Relaxed structures: Fm-3m Li2S(111) on P-6m2 InSe(0001)

1 cell of Li2S(111) on 1 of InSe(0001), with [01-1] along [11-20]; the film is strained by +0.6% and +0.6% in the plane and −0.1% along its normal. The learned potential PET-MAD placed the film on the substrate, for up to three pairs of terminations. DFT then relaxed up to 6 Å on each side of the interface, with the rest of the substrate held and the rest of the film rigid, and the same atoms of each slab alone.

The interface (8 In, 12 Li, 6 S and 8 Se atoms), relaxed in r2SCAN+rVV10:
34
Lattice="4.026 0 0 -2.013 3.4866 0 0 0 64.8" pbc="T T F"
Se 0.005 0.007 6.9
In 0.005 2.331 8.171
In 0 2.324 10.961
Se 0 0 12.229
Se 2.013 1.162 15.35
In 0 0 16.619
In 0 0 19.406
Se 2.013 1.162 20.674
Se 0 0 23.796
In 0 2.324 25.064
In 0 2.324 27.852
Se 0 0 29.119
Se 2.013 1.162 32.241
In -2.013 3.486 33.503
In 2.014 3.479 36.289
Se 2.014 1.154 37.539
Li 2.006 1.132 40.272
S -0.007 2.295 40.936
Li 2.006 3.456 41.776
Li -0.007 2.293 43.4
S 2.006 3.456 44.226
Li 2.006 1.131 45.041
Li 2.006 3.455 46.673
S 2.006 1.131 47.488
Li -0.007 2.293 48.304
Li 2.006 1.131 49.935
S -0.007 2.293 50.751
Li 2.006 3.455 51.567
Li -0.007 2.293 53.198
S 2.006 3.456 53.996
Li 2.007 1.132 54.819
Li 2.005 3.46 56.432
S 2.006 1.135 57.272
Li -0.007 2.297 57.921

The strained slab of Fm-3m Li2S(111) alone (12 Li and 6 S atoms), relaxed in r2SCAN+rVV10:
18
Lattice="4.026 0 0 -2.013 3.4866 0 0 0 30.72" pbc="T T F"
Li 2.01 1.129 6.558
S -0.004 2.291 7.208
Li 2.008 3.453 8.048
Li -0.006 2.29 9.66
S 2.006 3.452 10.484
Li 2.005 1.127 11.282
Li 2.005 3.451 12.913
S 2.005 1.127 13.729
Li -0.008 2.289 14.544
Li 2.005 1.127 16.176
S -0.008 2.289 16.992
Li 2.005 3.451 17.807
Li -0.008 2.289 19.439
S 2.005 3.452 20.236
Li 2.006 1.128 21.059
Li 2.005 3.456 22.672
S 2.005 1.131 23.512
Li -0.008 2.293 24.162
